Relaxed point defects in Mg5Se4Te6Zn5 (P-4m2)

Each is one defect in a periodic cell, named by the atoms that it adds and removes. Nearby atoms may have rearranged, and its site needn't be the most stable one. Unless it was free, the lattice is the bulk crystal's, which may come from another functional.

One interstitial H atom (HMg25Se20Te30Zn25, charge +1), loosely relaxed in r2SCAN:
101
Lattice="-4.3115 -8.623 0 -8.623 4.3115 0 0 -4.3115 -30.2784" pbc="T T T"
Mg -8.614 -8.633 -30.265
Mg -4.302 -8.635 -30.264
Mg -8.614 -4.323 -30.264
Mg -4.303 -4.322 -30.266
Mg -8.615 -0.01 -30.265
Se -4.301 -10.791 -28.845
Se -8.61 -6.479 -28.845
Se -4.298 -6.479 -28.847
Se -8.611 -2.167 -28.846
Se -4.299 -2.168 -28.847
Mg -6.456 -10.796 -27.423
Mg -10.767 -6.486 -27.425
Mg -6.453 -6.487 -27.425
Mg -2.143 -6.485 -27.424
Mg -6.454 -2.175 -27.425
Se -10.765 -8.643 -25.99
Se -6.452 -8.641 -25.988
Se -10.762 -4.331 -25.99
Se -6.451 -4.332 -25.99
Se -2.141 -4.329 -25.988
Mg -8.608 -8.648 -24.566
Mg -4.295 -8.646 -24.566
Mg -8.606 -4.338 -24.567
Mg -4.296 -4.335 -24.564
Mg -8.608 -0.023 -24.564
Te -4.29 -10.8 -22.826
Te -8.595 -6.493 -22.825
Te -4.291 -6.491 -22.83
Te -8.601 -2.182 -22.825
Te -4.288 -2.18 -22.828
Zn -10.751 -6.483 -21.316
Zn -6.442 -6.495 -21.312
Zn -2.139 -6.495 -21.318
Zn -6.442 -2.181 -21.316
Zn -2.132 -2.173 -21.316
Te -6.445 -8.644 -19.764
Te -10.772 -4.333 -19.763
Te -6.441 -4.334 -19.765
Te -2.12 -4.338 -19.78
Te -6.448 -0.024 -19.769
Zn -8.606 -8.652 -18.268
Zn -8.607 -4.322 -18.277
Zn -4.27 -4.347 -18.284
Zn -8.602 -0.029 -18.259
Zn -4.304 -8.634 -18.242
Te -4.306 -10.803 -16.697
Te -8.581 -6.482 -16.725
Te -4.291 -6.479 -16.693
Te -8.615 -2.179 -16.694
Te -4.257 -2.195 -16.734
Zn -10.75 -6.356 -15.267
Zn -6.424 -2.295 -15.28
Zn -6.444 -6.469 -15.179
Zn -10.767 -2.21 -15.169
Zn -2.138 -2.151 -15.158
Te -6.135 -0.028 -13.831
Te -6.416 -8.621 -13.623
Te -10.768 -4.331 -13.595
Te -6.465 -4.327 -13.61
Te -2.192 -4.33 -13.64
H -7.511 -0.131 -12.835
Zn -4.297 -8.599 -12.062
Zn -8.616 -4.332 -12.075
Zn -4.331 -4.317 -12.059
Zn -4.161 0 -11.984
Zn -9.129 -0.002 -11.695
Te -8.623 -6.461 -10.515
Te -4.314 -6.462 -10.517
Te -8.637 -2.212 -10.476
Te -4.319 -2.168 -10.514
Te -8.631 2.204 -10.469
Zn -6.463 -6.465 -8.958
Zn -10.756 -6.486 -8.929
Zn -10.816 -2.184 -8.922
Zn -6.458 -2.138 -8.938
Zn -2.196 -2.146 -8.909
Te -6.464 -4.308 -7.452
Te -10.785 -4.331 -7.425
Te -2.159 -4.322 -7.438
Te -6.467 -0.004 -7.424
Te -2.168 0.016 -7.427
Mg -4.318 -8.628 -5.681
Mg -8.616 -4.311 -5.696
Mg -4.319 -4.312 -5.691
Mg -8.629 -0.003 -5.681
Mg -4.312 0.004 -5.673
Se -8.619 -6.46 -4.275
Se -4.308 -6.467 -4.279
Se -8.619 -2.16 -4.278
Se -4.308 -2.159 -4.276
Se -8.62 2.151 -4.272
Mg -6.462 -6.469 -2.827
Mg -10.775 -2.16 -2.829
Mg -6.463 -2.162 -2.827
Mg -2.153 -2.161 -2.824
Mg -6.461 2.154 -2.825
Se -10.771 -4.315 -1.419
Se -6.458 -4.317 -1.418
Se -2.147 -4.318 -1.419
Se -6.459 -0.005 -1.421
Se -2.148 -0.004 -1.42

One interstitial H atom (HMg25Se20Te30Zn25, charge -1), relaxed in r2SCAN:
101
Lattice="-4.3115 -8.623 0 -8.623 4.3115 0 0 -4.3115 -30.2784" pbc="T T T"
Mg -8.619 -8.625 -30.178
Mg -8.645 -4.339 -30.231
Mg -4.285 -4.276 -30.226
Se -4.308 -10.778 -29.002
Se -4.338 -6.471 -28.865
Se -8.592 -2.149 -28.862
Se -8.738 -6.458 -28.796
Se -4.183 -2.161 -28.786
Mg -2.155 -6.467 -27.444
Mg -6.537 -6.437 -27.439
Mg -6.39 -2.179 -27.439
Mg -6.183 -10.77 -27.219
Mg -11.032 -6.472 -27.247
Se -10.716 -8.694 -25.989
Se -6.536 -8.54 -25.984
Se -2.24 -4.374 -25.989
Se -10.698 -4.254 -25.993
Se -6.466 -4.308 -25.984
H -4.332 -10.78 -25.93
Mg -4.307 -9.022 -24.776
Mg -8.633 0.405 -24.778
Mg -8.627 -8.622 -24.516
Mg -4.34 -4.395 -24.514
Mg -8.596 -4.229 -24.519
Te -4.311 -6.646 -22.919
Te -8.622 -1.973 -22.927
Te -8.625 -6.432 -22.805
Te -4.306 -2.189 -22.811
Te -4.311 -10.778 -22.627
Zn -6.408 -6.483 -21.355
Zn -2.149 -6.475 -21.419
Zn -6.526 -2.131 -21.363
Zn -10.736 -6.457 -21.222
Zn -2.196 -2.166 -21.228
Te -2.172 -4.36 -19.752
Te -6.469 -4.303 -19.793
Te -6.485 -8.603 -19.73
Te -10.76 -4.268 -19.745
Te -6.453 -0.021 -19.725
Zn -8.624 -8.631 -18.195
Zn -4.311 -8.613 -18.241
Zn -8.606 -4.313 -18.24
Zn -4.327 -4.304 -18.249
Zn -8.631 -0.007 -18.24
Te -4.314 -10.778 -16.687
Te -8.622 -6.458 -16.667
Te -4.315 -6.46 -16.678
Te -8.615 -2.159 -16.675
Te -4.316 -2.169 -16.661
Zn -10.787 -6.461 -15.153
Zn -2.154 -6.461 -15.157
Zn -6.461 -6.466 -15.147
Zn -6.474 -2.159 -15.138
Zn -2.151 -2.167 -15.148
Te -6.47 -8.626 -13.602
Te -10.782 -4.309 -13.601
Te -6.47 -4.314 -13.593
Te -2.154 -4.315 -13.595
Te -6.467 0.006 -13.601
Zn -4.315 -8.619 -12.071
Zn -8.625 -4.322 -12.065
Zn -4.317 -4.311 -12.065
Zn -8.617 -0.004 -12.067
Zn -4.312 0.007 -12.069
Te -8.625 -6.47 -10.522
Te -4.312 -6.466 -10.525
Te -8.624 -2.16 -10.527
Te -4.31 -2.155 -10.528
Te -8.624 2.155 -10.533
Zn -10.788 -6.47 -8.988
Zn -6.464 -6.473 -8.982
Zn -10.781 -2.15 -8.985
Zn -2.154 -2.167 -8.989
Zn -6.465 -2.15 -8.992
Te -10.777 -4.31 -7.46
Te -6.47 -4.311 -7.462
Te -2.16 -4.312 -7.451
Te -6.467 0 -7.459
Te -2.149 -0.009 -7.456
Mg -4.304 -8.618 -5.716
Mg -8.623 -4.311 -5.72
Mg -4.321 -4.318 -5.716
Mg -8.621 0.001 -5.724
Mg -4.309 -0.002 -5.726
Se -8.621 -6.473 -4.302
Se -4.31 -6.468 -4.281
Se -8.623 -2.15 -4.3
Se -4.324 -2.157 -4.302
Se -8.608 2.156 -4.301
Mg -2.155 -2.155 -2.871
Mg -6.474 -6.458 -2.831
Mg -10.77 -2.164 -2.829
Mg -6.475 -2.137 -2.833
Mg -6.457 2.139 -2.833
Se -2.148 -4.297 -1.46
Se -2.162 -0.013 -1.459
Se -10.741 -4.331 -1.439
Se -6.501 -4.291 -1.442
Se -6.464 0.002 -1.398
Mg -4.323 -4.282 -0.039
Mg -8.61 4.283 -0.039

One interstitial H atom (HMg25Se20Te30Zn25, atomic moments summing to 0.6 μB), loosely relaxed in r2SCAN:
101
Lattice="-4.3115 -8.623 0 -8.623 4.3115 0 0 -4.3115 -30.2784" pbc="T T T"
Mg -8.639 -4.326 -30.253
Mg -8.618 -8.626 -30.212
Mg -4.291 -4.29 -30.248
Se -4.308 -10.779 -28.96
Se -4.338 -6.474 -28.859
Se -8.592 -2.147 -28.856
Se -8.708 -6.457 -28.819
Se -4.21 -2.164 -28.806
Mg -2.155 -6.468 -27.461
Mg -6.528 -6.438 -27.444
Mg -6.399 -2.176 -27.444
Mg -6.28 -10.772 -27.285
Mg -10.936 -6.468 -27.313
Se -10.708 -8.679 -25.993
Se -6.549 -8.55 -25.987
Se -2.247 -4.372 -25.989
Se -10.689 -4.257 -25.993
Se -6.467 -4.307 -25.973
H -4.338 -10.791 -25.875
Mg -4.311 -9.092 -24.859
Mg -8.632 0.478 -24.856
Mg -8.629 -8.62 -24.511
Mg -4.343 -4.439 -24.524
Mg -8.593 -4.179 -24.528
Te -4.309 -6.713 -22.884
Te -8.625 -1.899 -22.894
Te -8.62 -6.402 -22.81
Te -4.317 -2.215 -22.813
Te -4.307 -10.772 -22.557
Zn -2.148 -6.471 -21.392
Zn -6.425 -6.5 -21.331
Zn -6.517 -2.125 -21.337
Zn -10.689 -6.448 -21.192
Zn -2.24 -2.171 -21.207
Te -6.469 -4.308 -19.788
Te -6.492 -8.614 -19.709
Te -2.181 -4.361 -19.731
Te -10.753 -4.259 -19.724
Te -6.44 -0.014 -19.706
Zn -8.622 -8.632 -18.162
Zn -4.314 -8.615 -18.222
Zn -8.595 -4.314 -18.217
Zn -4.336 -4.304 -18.224
Zn -8.626 -0.003 -18.227
Te -4.312 -10.778 -16.688
Te -8.623 -6.457 -16.662
Te -4.316 -6.462 -16.678
Te -8.615 -2.156 -16.678
Te -4.316 -2.171 -16.656
Zn -2.154 -6.46 -15.152
Zn -10.788 -6.461 -15.142
Zn -6.462 -6.464 -15.141
Zn -6.475 -2.157 -15.133
Zn -2.148 -2.165 -15.141
Te -6.469 -8.624 -13.613
Te -10.784 -4.306 -13.613
Te -6.471 -4.312 -13.605
Te -2.155 -4.314 -13.609
Te -6.466 0.005 -13.611
Zn -4.316 -8.622 -12.068
Zn -8.627 -4.321 -12.064
Zn -4.318 -4.311 -12.064
Zn -8.617 -0.003 -12.067
Zn -4.312 0.008 -12.066
Te -8.625 -6.469 -10.533
Te -4.311 -6.467 -10.537
Te -8.624 -2.159 -10.541
Te -4.311 -2.155 -10.541
Te -8.623 2.153 -10.543
Zn -10.788 -6.471 -8.983
Zn -6.463 -6.472 -8.98
Zn -10.78 -2.153 -8.983
Zn -6.466 -2.151 -8.99
Zn -2.154 -2.167 -8.987
Te -10.777 -4.312 -7.465
Te -6.468 -4.311 -7.471
Te -2.16 -4.313 -7.462
Te -6.465 -0.001 -7.466
Te -2.151 -0.009 -7.466
Mg -4.306 -8.62 -5.717
Mg -8.622 -4.313 -5.72
Mg -4.319 -4.317 -5.717
Mg -8.622 -0.001 -5.723
Mg -4.309 -0.003 -5.725
Se -8.622 -6.473 -4.304
Se -4.31 -6.468 -4.287
Se -8.623 -2.153 -4.302
Se -4.321 -2.157 -4.303
Se -8.611 2.154 -4.302
Mg -2.155 -2.155 -2.869
Mg -6.473 -6.462 -2.84
Mg -10.771 -2.162 -2.838
Mg -6.473 -2.142 -2.84
Mg -6.458 2.143 -2.841
Se -2.151 -4.3 -1.452
Se -2.158 -0.011 -1.452
Se -10.748 -4.326 -1.438
Se -6.492 -4.298 -1.441
Se -6.464 0.001 -1.407
Mg -4.322 -4.294 -0.035
Mg -8.61 4.293 -0.035
